Relaxed structures: Fm-3m HfN(100) on Fm-3m NbC(100)

1 cell of HfN(100) on 1 of NbC(100), with [01-1] along [011]; the film is strained by −0.9% and −0.9% in the plane and +0.5% along its normal. The learned potential PET-MAD placed the film on the substrate, for up to three pairs of terminations. DFT then relaxed up to 6 Å on each side of the interface, with the rest of the substrate held and the rest of the film rigid, and the same atoms of each slab alone.

The interface (6 C, 6 Hf, 6 N and 6 Nb atoms), relaxed in r2SCAN+rVV10:
24
Lattice="3.1643 0 0 0 3.1643 0 0 0 38.4" pbc="T T F"
C 0.004 0 6.694
Nb 1.586 1.584 6.911
Nb 0.002 0 9.031
C 1.584 1.581 8.976
C 0 0 11.228
Nb 1.582 1.582 11.228
C 1.582 1.582 13.444
Nb 0 0.001 13.503
C 0 0.001 15.678
Nb 1.582 1.583 15.707
Nb 0.001 0.001 17.818
C 1.583 1.583 17.949
Hf 1.582 1.584 20.151
N 0.001 0.002 20.259
Hf 0.001 0.002 22.545
N 1.583 1.584 22.451
Hf 1.583 1.584 24.738
N 0.001 0.002 24.799
Hf 0.001 0.002 27.018
N 1.583 1.585 27.018
N 0.005 0.002 29.292
Hf 1.585 1.583 29.275
Hf 0.006 0.002 31.44
N 1.59 1.584 31.651

The strained slab of Fm-3m HfN(100) alone (6 Hf and 6 N atoms), relaxed in r2SCAN+rVV10:
12
Lattice="3.1643 0 0 0 3.1643 0 0 0 25.6" pbc="T T F"
N 0 0.007 7.095
Hf 1.582 1.589 7.286
N 1.582 1.589 9.378
Hf 3.164 0.007 9.484
Hf 1.582 1.59 11.618
N 0 0.008 11.739
Hf 0 0.008 13.926
N 1.582 1.59 13.926
N 0.003 0.007 16.2
Hf 1.583 1.588 16.183
Hf 0.005 0.007 18.348
N 1.588 1.589 18.559
